Relaxed structures from a DFT study of F on O's site in amorphous In-Ga-Zn oxide (In:Ga:Zn = 10:1:1)

They can include metastable forms and reference structures, such as a clean host or a free molecule. Learned potentials proposed many of the starting structures, and made any amorphous part.

A periodic cell (Ga6In60O105Zn6), relaxed in r2SCAN:
177
Lattice="13.3139 0 0 0 13.3139 0 0 0 13.3139" pbc="T T T"
O 1.876 7.815 0.039
O 2.526 4.855 0.066
In 13.021 7.838 0.141
In 6.281 3.476 0.24
Zn 10.863 5.63 0.192
O 8.498 10.784 0.232
In 6.448 6.811 0.375
O 1.814 2.405 0.46
In 6.532 9.806 0.492
O 5.875 11.814 0.745
O 12.752 5.681 0.825
In 8.07 12.729 0.866
O 4.634 2.377 0.969
In 9.719 9.302 0.956
In 2.873 9.57 1.035
O 9.972 0.213 1.104
O 4.972 5.481 1.144
O 4.928 8.415 1.055
In 12.893 11.349 1.058
In 0.43 1.064 1.268
In 3.051 6.484 1.347
O 9.655 3.134 1.631
Ga 8.566 4.704 1.661
In 2.957 3.429 1.971
O 10.076 5.751 1.976
O 1.238 10.571 1.964
O 11.187 10.608 2.081
O 7.041 3.612 2.252
O 7.482 6.298 2.293
O 6.975 0.399 2.377
O 12.728 7.936 2.416
O 12.782 13.034 2.47
O 2.75 8.117 2.656
O 6.467 9.865 2.721
In 5.32 12.027 2.715
O 2.206 5.225 2.814
O 3.712 10.649 2.808
In 5.649 1.974 2.867
In 11.949 5.814 2.969
O 9.257 8.881 2.961
In 10.736 12.676 2.95
O 4.217 0.447 3.155
O 1.595 1.976 3.212
O 12.115 3.579 3.203
In 5.873 5.21 3.167
Ga 10.394 2.856 3.273
In 4.803 8.688 3.341
O 8.855 11.87 3.431
O 4.416 3.649 3.495
In 11.311 9.059 3.557
Ga 2.028 10.875 3.595
In 8.576 6.953 3.915
In 1.098 7.731 3.868
O 10.02 1.205 4.002
O 4.756 6.701 4.073
Ga 2.803 0.871 4.2
In 7.889 10.213 4.228
In 7.869 0.193 4.354
O 10.6 6.995 4.357
O 6.335 11.958 4.54
O 1.916 12.526 4.462
In 0.245 3.055 4.595
O 9.619 3.965 4.573
O 13.2 6.192 4.571
O 6.699 1.969 4.737
In 3.257 5.305 4.718
O 1.131 9.712 4.739
O 7.146 5.407 4.939
O 11.463 12.318 4.973
Zn 7.793 3.567 5.166
O 4.584 9.575 5.249
O 7.883 8.378 5.286
In 0.089 12.709 5.373
O 1.692 4.166 5.535
O 2.243 7.041 5.556
O 11.568 9.41 5.566
O 3.377 1.617 5.74
O 12.934 1.396 5.804
In 10.618 0.635 6.052
Ga 10.626 4.219 6.116
O 8.646 0.124 6.291
O 12.444 4.031 6.291
O 4.444 4.226 6.251
In 10.823 7.598 6.342
In 5.397 11.276 6.251
In 5.361 2.006 6.417
In 0.583 5.733 6.606
In 3.411 8.518 6.553
In 0.035 9.516 6.676
O 7.379 10.629 6.725
Zn 2.782 3.2 6.843
In 5.976 5.495 6.776
O 10.052 5.729 6.922
O 10.278 2.627 7.045
O 7.04 3.399 7.045
O 5.832 13.266 7.141
O 12.772 7.484 7.211
O 0.383 11.589 7.173
In 7.529 8.621 7.345
O 4.659 7.141 7.493
O 1.813 9.194 7.7
In 12.503 2.349 7.784
O 4.26 10.565 7.844
O 9.568 8.292 7.941
In 7.856 12.406 7.904
O 11.462 0.354 8.004
O 2.192 5.598 8.045
O 7.309 6.506 8.011
O 1.276 2.883 8.121
O 4.306 2.105 8.328
In 8.562 2.774 8.319
O 2.794 13.079 8.279
In 2.259 11.098 8.48
Zn 12.491 12.119 8.532
In 9.28 6.206 8.795
O 12.831 5.328 8.853
Ga 3.495 6.602 8.93
O 12.097 9.595 8.937
Zn 10.152 9.824 9.045
In 4.822 13.169 8.992
O 8.492 0.87 9.158
O 9.34 11.592 9.22
In 2.237 1.482 9.259
In 12.578 7.39 9.35
O 6.806 8.865 9.32
O 9.64 4.184 9.49
O 4.873 5.357 9.523
O 6.549 11.858 9.497
Zn 10.296 0.005 9.743
In 1.346 4.564 9.713
In 5.075 3.259 9.845
In 5.148 10.068 9.79
O 12.396 2.45 9.852
O 3.817 8.373 9.86
O 7.182 3.224 10.008
In 6.241 6.96 9.96
O 10.79 6.711 10.247
O 1.336 10.674 10.332
In 11.592 4.347 10.393
O 3.976 11.778 10.434
O 12.095 12.244 10.382
O 2.849 3.095 10.588
O 2.467 6.288 10.593
O 8.139 6.317 10.694
O 5.316 1.038 10.778
O 1.337 0.602 10.864
In 7.451 1.244 10.944
In 12.644 10.243 10.908
O 9.635 9.617 10.968
In 8.057 11.011 11
O 0.139 8.14 11.094
In 2.24 8.55 11.257
In 12.628 0.861 11.396
O 10.499 1 11.449
In 8.47 4.292 11.384
O 0.09 4.669 11.382
In 9.418 7.705 11.637
O 6.152 10.322 11.739
In 3.867 5.401 11.838
In 2.097 12.118 11.761
O 4.989 3.626 11.941
O 5.413 6.784 11.879
In 5.268 12.345 12.094
O 7.49 12.833 12.075
O 10.429 4.249 12.235
In 3.492 1.985 12.406
O 2.912 10.251 12.456
O 7.999 2.444 12.587
O 3.519 13.287 12.805
O 12.588 9.886 12.946
O 0.362 12.808 13.058
In 0.477 4.063 13.243
O 10.808 7.688 13.249
In 10.211 2.015 13.254
O 12.453 2.214 13.297
O 7.735 5.053 13.27
O 7.977 8.193 13.258

A periodic cell (FGa6In60O104Zn6, charge +1), relaxed in r2SCAN:
177
Lattice="13.3139 0 0 0 13.3139 0 0 0 13.3139" pbc="T T T"
O 2.522 4.88 0.048
O 1.848 7.849 0.004
In 6.264 3.492 0.246
Zn 10.862 5.638 0.197
O 8.472 10.794 0.222
In 13.022 7.835 0.332
In 6.445 6.808 0.377
O 1.81 2.416 0.455
In 6.505 9.806 0.492
O 5.846 11.807 0.749
O 12.75 5.684 0.859
In 8.053 12.739 0.865
O 4.628 2.376 0.975
In 9.671 9.297 0.958
In 12.893 11.335 1.031
O 9.96 0.217 1.096
O 4.983 5.464 1.145
O 4.915 8.401 1.06
In 2.878 9.583 1.051
In 0.425 1.066 1.254
In 3.078 6.484 1.33
O 9.653 3.14 1.627
Ga 8.561 4.703 1.659
In 2.954 3.424 1.979
O 10.068 5.759 1.977
O 1.228 10.566 1.959
O 11.187 10.586 2.021
O 7.041 3.61 2.255
O 7.477 6.301 2.294
O 6.968 0.388 2.385
O 12.775 13.023 2.437
O 12.73 7.948 2.469
O 2.741 8.106 2.635
O 6.469 9.846 2.723
In 5.316 12.026 2.722
O 2.224 5.233 2.804
O 3.706 10.644 2.825
In 5.651 1.972 2.87
In 10.733 12.686 2.936
In 11.924 5.784 2.998
O 9.25 8.884 2.962
O 4.215 0.445 3.162
O 1.589 1.974 3.209
O 12.105 3.563 3.201
In 5.874 5.206 3.171
Ga 10.379 2.855 3.273
In 4.8 8.68 3.344
O 8.867 11.862 3.434
O 4.416 3.643 3.503
In 11.292 9.084 3.557
Ga 2.016 10.882 3.591
In 8.58 6.946 3.91
In 1.12 7.696 3.872
O 10.001 1.207 3.999
O 4.754 6.696 4.075
Ga 2.798 0.872 4.2
In 7.888 10.211 4.235
O 10.609 7 4.349
In 7.872 0.187 4.359
O 13.227 6.149 4.547
O 6.344 11.944 4.54
O 1.904 12.527 4.461
In 0.24 3.058 4.594
O 9.614 3.984 4.566
O 6.702 1.966 4.74
In 3.261 5.293 4.72
O 1.143 9.692 4.721
O 7.149 5.414 4.941
O 11.465 12.341 4.96
Zn 7.79 3.567 5.164
O 7.991 8.385 5.323
O 4.61 9.556 5.255
In 0.086 12.728 5.378
O 1.692 4.159 5.535
O 2.249 7.036 5.568
O 11.551 9.448 5.561
O 3.368 1.611 5.745
O 12.924 1.409 5.815
In 10.611 0.656 6.046
Ga 10.611 4.245 6.117
In 5.39 11.279 6.249
O 8.646 0.119 6.3
O 12.431 4.048 6.286
O 4.438 4.222 6.262
In 10.761 7.644 6.322
In 5.353 2.008 6.412
In 0.583 5.732 6.59
In 3.42 8.524 6.561
In 0.062 9.515 6.609
O 7.365 10.629 6.741
Zn 2.772 3.191 6.845
In 5.974 5.496 6.769
O 10.047 5.756 6.931
O 10.259 2.651 7.04
O 7.029 3.405 7.043
O 12.749 7.5 7.134
O 5.816 13.266 7.139
O 0.363 11.575 7.176
In 7.533 8.626 7.361
O 4.652 7.132 7.499
O 1.802 9.192 7.699
In 12.487 2.392 7.786
O 4.252 10.549 7.833
In 7.843 12.409 7.913
O 11.438 0.408 8.012
O 7.287 6.513 8.021
O 9.573 8.294 7.982
O 1.265 2.899 8.124
O 2.169 5.61 8.057
O 4.282 2.099 8.329
In 8.547 2.775 8.319
O 2.756 13.061 8.278
In 2.266 11.071 8.524
Zn 12.533 12.237 8.504
O 12.807 5.336 8.84
In 9.248 6.195 8.804
Ga 3.481 6.611 8.927
In 4.794 13.179 8.985
O 12.068 9.482 9.07
Zn 10.121 9.826 9.088
O 8.471 0.874 9.165
In 12.46 7.368 9.232
O 9.325 11.594 9.249
In 2.218 1.485 9.254
O 6.843 8.873 9.341
O 9.626 4.184 9.498
O 6.531 11.88 9.507
O 4.837 5.366 9.565
Zn 10.269 0.026 9.74
In 1.326 4.582 9.719
In 5.056 3.26 9.839
O 3.871 8.387 9.85
In 5.187 10.093 9.765
O 12.408 2.487 9.861
O 7.161 3.23 10.003
In 6.219 6.98 9.974
O 10.778 6.689 10.276
O 12.097 12.27 10.342
In 11.574 4.362 10.414
O 1.343 10.532 10.396
O 3.939 11.764 10.409
O 2.817 3.099 10.595
O 2.449 6.359 10.597
O 8.125 6.327 10.704
O 1.296 0.539 10.807
O 5.28 1.04 10.78
In 7.415 1.251 10.946
In 12.592 10.32 10.914
F 0.2 8.005 10.994
O 9.663 9.639 11.029
In 8.062 11.026 11.044
In 2.362 8.595 11.295
In 12.622 0.896 11.389
O 10.5 1.001 11.446
In 8.453 4.293 11.387
O 0.075 4.723 11.39
In 9.414 7.709 11.649
O 6.146 10.329 11.737
In 3.856 5.405 11.806
In 2.087 12.105 11.765
O 4.978 3.627 11.938
O 5.39 6.806 11.893
In 5.236 12.33 12.095
O 7.461 12.848 12.085
O 10.416 4.256 12.248
In 3.504 1.994 12.409
O 3.013 10.288 12.487
O 7.986 2.451 12.583
O 3.495 13.293 12.793
O 12.752 9.819 12.887
O 0.347 12.791 13.033
In 10.197 2.02 13.25
In 0.483 4.078 13.237
O 12.455 2.221 13.28
O 7.729 5.059 13.271
O 10.828 7.71 13.262
O 7.97 8.195 13.258

A periodic cell (FGa6In60O104Zn6, charge +1), relaxed in HSE06:
177
Lattice="13.3139 0 0 0 13.3139 0 0 0 13.3139" pbc="T T T"
O 1.839 7.837 0.01
O 2.538 4.872 0.05
In 6.277 3.484 0.249
Zn 10.879 5.641 0.19
In 13.014 7.845 0.348
O 8.442 10.789 0.29
In 6.446 6.811 0.376
O 1.794 2.423 0.489
In 6.489 9.821 0.487
O 5.822 11.819 0.747
O 12.766 5.693 0.848
In 8.035 12.741 0.86
O 4.626 2.396 0.988
O 4.914 8.425 1.049
In 9.645 9.29 0.974
In 12.892 11.317 1.019
O 9.926 0.217 1.111
O 4.99 5.494 1.147
In 2.871 9.573 1.051
In 0.404 1.04 1.189
In 3.075 6.462 1.341
O 9.666 3.135 1.63
Ga 8.569 4.702 1.658
O 1.224 10.562 1.95
In 2.946 3.394 2.025
O 10.089 5.739 1.965
O 11.188 10.57 2.015
O 7.04 3.606 2.246
O 7.498 6.285 2.307
O 6.966 0.371 2.397
O 12.744 13.026 2.369
O 12.715 7.942 2.471
O 2.735 8.092 2.619
O 6.446 9.855 2.722
In 5.305 12.022 2.723
O 2.237 5.212 2.81
O 3.694 10.644 2.819
In 5.659 1.967 2.876
In 10.729 12.69 2.936
In 11.908 5.79 3.01
O 9.244 8.883 2.973
O 4.221 0.446 3.165
O 1.609 1.987 3.243
O 12.102 3.585 3.242
In 5.878 5.207 3.161
Ga 10.38 2.862 3.285
In 4.789 8.688 3.341
O 4.438 3.646 3.501
In 11.278 9.077 3.547
O 8.892 11.859 3.499
Ga 2.005 10.888 3.578
In 8.546 6.958 3.94
In 1.121 7.692 3.855
O 10.012 1.211 4.002
O 4.744 6.698 4.035
Ga 2.807 0.867 4.208
In 7.872 10.209 4.21
In 7.858 0.168 4.37
O 10.572 7.003 4.359
O 1.883 12.531 4.449
O 13.209 6.181 4.55
O 6.329 11.93 4.541
In 0.252 3.067 4.602
O 9.615 3.975 4.586
O 6.697 1.95 4.746
In 3.277 5.286 4.719
O 1.146 9.676 4.688
O 7.128 5.41 4.947
O 11.499 12.383 4.949
Zn 7.782 3.563 5.172
O 7.899 8.4 5.3
O 4.587 9.556 5.259
In 0.1 12.757 5.417
O 1.697 4.17 5.542
O 2.252 7.025 5.541
O 11.58 9.422 5.538
O 3.39 1.602 5.748
O 12.97 1.431 5.83
In 10.595 0.654 6.04
Ga 10.619 4.242 6.129
O 8.644 0.109 6.298
O 12.441 4.057 6.303
O 4.44 4.237 6.258
In 10.8 7.631 6.324
In 5.406 11.258 6.259
In 5.362 1.992 6.427
In 3.425 8.483 6.537
In 0.596 5.745 6.578
In 0.093 9.512 6.561
Zn 2.78 3.179 6.845
In 5.977 5.48 6.786
O 7.363 10.627 6.764
O 10.082 5.761 6.947
O 10.258 2.648 7.04
O 7.032 3.39 7.052
O 12.77 7.514 7.151
O 0.36 11.562 7.168
O 5.819 13.259 7.15
In 7.537 8.624 7.355
O 4.64 7.116 7.501
O 1.832 9.224 7.633
In 12.5 2.389 7.773
O 9.574 8.302 7.945
O 4.269 10.602 7.861
In 7.849 12.408 7.91
O 11.447 0.404 7.977
O 7.302 6.504 8.009
O 2.138 5.655 8.073
O 1.274 2.904 8.157
O 4.284 2.12 8.328
In 8.555 2.787 8.33
O 2.764 13.067 8.324
In 2.273 11.075 8.495
Zn 12.511 12.224 8.488
In 9.258 6.207 8.802
O 12.797 5.355 8.888
Ga 3.487 6.605 8.945
In 4.805 13.152 8.985
O 12.05 9.479 9.127
Zn 10.11 9.818 9.108
O 8.476 0.89 9.166
In 12.448 7.379 9.241
O 9.33 11.606 9.236
In 2.238 1.496 9.276
O 6.781 8.838 9.308
O 9.624 4.202 9.493
O 6.548 11.857 9.498
O 4.858 5.352 9.552
Zn 10.27 0.031 9.733
In 1.333 4.598 9.72
O 12.343 2.467 9.826
In 5.17 10.08 9.777
In 5.072 3.242 9.852
O 3.826 8.396 9.854
O 7.173 3.238 10.016
In 6.238 6.947 9.968
O 10.757 6.733 10.269
O 12.102 12.275 10.332
In 11.576 4.347 10.405
O 1.364 10.573 10.364
O 3.971 11.768 10.438
O 2.838 3.086 10.614
O 2.481 6.316 10.614
O 5.326 1.033 10.733
O 8.133 6.327 10.704
O 1.276 0.557 10.804
In 7.432 1.257 10.944
In 12.648 10.352 10.91
F 0.259 8.002 10.952
O 9.55 9.632 11.011
In 8.021 11.046 11.002
In 2.367 8.591 11.317
In 12.61 0.91 11.358
In 8.461 4.3 11.389
O 0.087 4.632 11.38
O 10.503 0.987 11.464
In 9.396 7.718 11.657
O 6.137 10.341 11.738
In 2.103 12.128 11.744
In 3.881 5.392 11.82
O 4.99 3.616 11.949
O 5.408 6.786 11.883
In 5.246 12.353 12.094
O 7.462 12.85 12.084
O 10.418 4.274 12.226
In 3.487 2.034 12.441
O 2.951 10.288 12.496
O 7.993 2.453 12.579
O 3.505 0.021 12.749
O 12.754 9.809 12.868
O 0.361 12.758 13.017
In 0.502 4.091 13.244
In 10.197 2.001 13.26
O 12.451 2.214 13.258
O 7.726 5.053 13.275
O 10.811 7.73 13.262
O 7.956 8.195 13.273

A periodic cell (Ga6In60O105Zn6), relaxed in HSE06:
177
Lattice="13.3139 0 0 0 13.3139 0 0 0 13.3139" pbc="T T T"
O 2.544 4.842 0.07
O 1.866 7.794 0.051
In 6.299 3.46 0.239
Zn 10.88 5.638 0.182
In 13.013 7.854 0.161
O 8.466 10.781 0.306
In 6.448 6.813 0.373
O 1.802 2.411 0.491
In 6.515 9.82 0.487
O 5.849 11.824 0.743
O 12.767 5.692 0.811
In 8.05 12.734 0.858
O 4.636 2.393 0.979
O 4.926 8.444 1.043
In 9.686 9.294 0.976
In 2.864 9.561 1.03
In 12.891 11.337 1.045
O 9.935 0.212 1.123
O 4.977 5.516 1.15
In 0.411 1.044 1.213
In 3.049 6.464 1.355
O 9.666 3.13 1.636
Ga 8.574 4.702 1.659
In 2.954 3.404 2.006
O 10.096 5.732 1.962
O 1.234 10.57 1.952
O 11.186 10.593 2.074
O 7.039 3.608 2.242
O 7.503 6.283 2.306
O 6.973 0.38 2.39
O 12.713 7.93 2.418
O 12.75 13.037 2.401
O 2.745 8.105 2.639
O 6.446 9.87 2.725
In 5.308 12.022 2.716
O 2.222 5.206 2.818
O 3.699 10.648 2.804
In 5.657 1.969 2.872
In 11.933 5.818 2.978
O 9.251 8.878 2.974
In 10.732 12.675 2.953
O 4.221 0.448 3.153
O 1.612 1.989 3.239
O 12.112 3.599 3.241
In 5.878 5.213 3.157
Ga 10.396 2.86 3.287
In 4.79 8.696 3.336
O 4.437 3.651 3.488
In 11.299 9.052 3.548
O 8.882 11.863 3.511
Ga 2.014 10.881 3.581
In 1.099 7.721 3.844
In 8.548 6.962 3.944
O 10.031 1.206 4.006
O 4.748 6.704 4.037
Ga 2.809 0.866 4.203
In 7.874 10.208 4.212
In 7.854 0.174 4.367
O 10.57 6.997 4.367
O 1.892 12.53 4.45
O 6.316 11.947 4.542
In 0.259 3.068 4.603
O 9.623 3.955 4.596
O 13.191 6.211 4.563
O 6.695 1.956 4.741
In 3.274 5.294 4.715
O 1.138 9.69 4.704
O 7.13 5.404 4.943
O 11.501 12.36 4.961
Zn 7.788 3.564 5.173
O 7.829 8.391 5.278
O 4.571 9.569 5.258
In 0.104 12.74 5.421
O 1.701 4.173 5.546
O 2.242 7.024 5.525
O 11.6 9.387 5.543
O 3.401 1.607 5.737
O 12.985 1.421 5.82
In 10.602 0.629 6.049
Ga 10.637 4.219 6.132
O 4.449 4.243 6.242
O 8.641 0.12 6.292
O 12.456 4.043 6.31
In 10.847 7.596 6.344
In 5.41 11.258 6.261
In 5.371 1.99 6.43
In 3.415 8.468 6.519
In 0.596 5.747 6.589
In 0.073 9.505 6.622
O 7.374 10.627 6.744
Zn 2.794 3.181 6.845
In 5.982 5.482 6.79
O 10.085 5.737 6.937
O 10.283 2.624 7.048
O 7.047 3.385 7.054
O 12.789 7.495 7.219
O 0.383 11.568 7.165
O 5.835 13.265 7.151
In 7.53 8.62 7.344
O 4.646 7.123 7.491
O 1.851 9.224 7.631
In 12.517 2.34 7.771
O 9.564 8.303 7.909
O 4.278 10.641 7.878
In 7.86 12.408 7.902
O 11.478 0.335 7.965
O 7.321 6.498 8.003
O 2.155 5.654 8.065
O 1.284 2.894 8.155
O 4.298 2.142 8.316
In 8.574 2.786 8.329
O 2.798 13.093 8.322
In 2.262 11.108 8.447
Zn 12.463 12.081 8.523
In 9.291 6.221 8.795
O 12.813 5.35 8.909
Ga 3.501 6.601 8.946
O 12.083 9.603 8.977
In 4.826 13.133 8.988
Zn 10.14 9.816 9.067
O 8.504 0.887 9.162
O 9.34 11.605 9.208
In 2.254 1.498 9.284
O 6.745 8.832 9.291
In 12.563 7.407 9.356
O 9.641 4.205 9.486
O 4.887 5.347 9.516
O 6.563 11.842 9.486
Zn 10.304 0.007 9.739
In 1.349 4.583 9.712
O 12.332 2.418 9.816
In 5.128 10.054 9.804
In 5.09 3.242 9.853
O 3.78 8.375 9.866
O 7.195 3.234 10.018
In 6.257 6.93 9.958
O 10.763 6.782 10.235
O 1.343 10.737 10.288
In 11.598 4.314 10.386
O 12.093 12.244 10.38
O 4.004 11.775 10.464
O 2.873 3.087 10.608
O 2.495 6.255 10.616
O 5.357 1.031 10.721
O 8.146 6.319 10.697
O 1.32 0.621 10.862
In 7.465 1.249 10.938
In 12.699 10.261 10.903
O 9.532 9.619 10.957
In 8.017 11.033 10.959
O 0.17 8.149 11.072
In 2.244 8.516 11.283
In 12.621 0.859 11.373
In 8.479 4.301 11.385
O 0.106 4.565 11.372
O 10.507 0.986 11.474
In 9.4 7.722 11.644
O 6.146 10.333 11.739
In 2.109 12.136 11.736
In 3.89 5.38 11.85
O 5.007 3.611 11.95
O 5.426 6.762 11.873
In 5.276 12.366 12.091
O 7.487 12.837 12.073
O 10.432 4.273 12.211
In 3.476 2.021 12.435
O 2.835 10.24 12.456
O 8.007 2.443 12.58
O 3.528 0.01 12.758
O 12.609 9.882 12.928
O 0.374 12.786 13.041
O 10.792 7.715 13.249
In 10.214 1.994 13.27
O 12.449 2.213 13.288
In 0.494 4.073 13.251
O 7.731 5.046 13.273
O 7.96 8.194 13.271

A periodic cell (FGa6In60O104Zn6, charge -1), relaxed in r2SCAN:
177
Lattice="13.3139 0 0 0 13.3139 0 0 0 13.3139" pbc="T T T"
In 0.527 3.991 0.016
O 12.479 2.082 0.078
O 2.537 4.831 0.062
O 7.876 8.278 0.057
O 8.425 10.876 0.137
In 6.278 3.472 0.207
In 12.785 7.792 0.205
In 6.444 6.819 0.432
O 10.678 8.2 0.436
In 6.398 9.834 0.439
O 1.848 2.341 0.504
O 5.893 11.864 0.715
In 8.017 12.808 0.809
O 4.649 2.366 0.946
O 12.842 5.615 0.901
O 9.985 0.164 1.026
In 12.849 11.226 1.04
O 4.945 5.506 1.148
O 4.877 8.414 1.062
In 2.764 9.52 1.05
In 2.961 6.465 1.336
In 9.422 9.543 1.277
In 0.486 0.988 1.366
Ga 8.616 4.719 1.631
O 9.586 3.062 1.665
O 10.197 5.674 1.709
In 3.011 3.413 1.943
O 1.169 10.504 2.03
O 7.029 3.639 2.223
O 11.168 10.633 2.156
O 7.566 6.284 2.336
O 6.985 0.429 2.365
O 12.724 7.928 2.458
O 12.779 12.951 2.494
O 2.7 8.08 2.648
O 6.443 9.919 2.699
In 5.29 12.03 2.674
In 5.661 1.989 2.845
O 2.19 5.164 2.808
O 3.678 10.647 2.761
In 11.909 5.798 2.94
In 10.731 12.662 2.969
O 4.215 0.459 3.115
In 5.886 5.217 3.149
O 1.594 1.944 3.22
O 12.107 3.567 3.2
Ga 10.392 2.834 3.27
In 4.79 8.707 3.328
O 9.173 8.985 3.258
O 8.825 11.868 3.425
O 4.432 3.653 3.5
In 11.286 9.006 3.576
Ga 2.031 10.848 3.636
In 1.049 7.78 3.904
O 10.022 1.182 4
O 4.743 6.712 4.018
In 8.443 6.984 4.086
Ga 2.817 0.848 4.193
In 7.866 0.208 4.334
O 10.505 6.941 4.322
In 7.764 10.277 4.344
O 6.279 12.009 4.527
O 1.915 12.521 4.455
In 0.267 3.066 4.566
O 9.612 3.943 4.556
O 13.107 6.261 4.609
O 6.714 1.99 4.718
In 3.28 5.292 4.69
O 1.228 9.694 4.836
O 7.098 5.416 4.979
O 11.444 12.302 5.01
Zn 7.793 3.592 5.163
O 4.505 9.644 5.221
O 7.454 8.362 5.281
In 0.085 12.678 5.386
O 1.714 4.167 5.522
O 2.238 7.015 5.533
O 11.687 9.269 5.573
O 3.436 1.588 5.713
O 12.947 1.398 5.771
In 10.588 0.629 6.059
Ga 10.619 4.215 6.097
O 12.447 4.076 6.232
In 5.347 11.325 6.248
O 8.604 0.141 6.291
O 4.44 4.255 6.264
In 10.917 7.474 6.34
In 5.414 2.011 6.411
In 3.346 8.549 6.505
In 0.636 5.771 6.558
O 7.353 10.669 6.701
Zn 2.836 3.13 6.815
In 5.96 5.518 6.844
O 9.916 5.695 6.854
In 13.288 9.465 6.903
O 7.067 3.428 7.033
O 10.319 2.643 7.073
O 5.789 13.272 7.144
O 0.415 11.606 7.177
In 7.455 8.623 7.34
O 12.73 7.347 7.437
O 4.623 7.183 7.462
In 12.576 2.406 7.681
O 9.526 8.366 7.777
O 1.831 9.206 7.753
O 4.202 10.682 7.848
In 7.806 12.458 7.934
O 11.403 0.348 7.978
O 1.341 2.972 8.025
O 2.067 5.752 8.147
O 7.338 6.465 8.115
O 4.403 2.116 8.284
In 8.568 2.857 8.338
Zn 12.294 12.043 8.448
O 2.622 13.189 8.42
In 2.2 11.155 8.494
O 12.016 10.051 8.742
In 9.37 6.281 8.819
O 12.602 4.828 9.016
Ga 3.483 6.689 8.956
Zn 10.069 9.829 8.961
In 4.692 13.266 8.973
O 8.485 0.941 9.165
O 6.768 8.882 9.298
O 9.303 11.649 9.267
In 1.854 1.526 9.387
O 4.86 5.435 9.53
O 6.484 11.93 9.502
O 9.719 4.154 9.566
In 12.058 6.79 9.588
Zn 10.322 0.103 9.724
O 12.899 1.965 9.727
In 5.003 3.315 9.818
In 1.322 4.589 9.75
In 5.131 10.119 9.751
O 3.811 8.406 9.87
O 7.147 3.322 10.01
In 6.366 6.958 10.034
O 1.344 10.635 10.393
O 3.939 11.8 10.43
O 12.089 12.317 10.447
O 2.838 3.124 10.519
In 11.61 3.53 10.524
F 0.229 8.141 10.468
O 2.442 6.325 10.677
O 5.239 1.06 10.812
O 8.381 6.439 10.787
In 12.592 10.294 10.784
In 7.363 1.317 10.9
O 9.669 9.56 10.899
In 8.095 11.014 11.022
O 1.586 0.688 11.23
O 10.707 1.387 11.25
In 2.261 8.566 11.276
O 0.082 4.227 11.407
In 8.508 4.33 11.398
In 12.768 0.691 11.566
O 6.154 10.353 11.691
In 3.891 5.414 11.848
O 11.514 6.77 11.776
In 2.19 12.039 11.847
O 4.953 3.619 11.928
O 5.476 6.769 11.894
In 9.585 7.811 11.993
In 5.309 12.383 12.035
O 7.514 12.895 12.01
In 3.434 1.882 12.345
O 10.429 3.976 12.266
O 3.026 10.189 12.487
O 7.972 2.431 12.575
O 12.865 9.807 12.763
O 3.602 13.208 12.922
O 0.393 12.696 13.131
In 10.221 1.998 13.272
O 7.73 5.065 13.261
Zn 11.07 5.48 13.284
O 1.719 7.812 13.293
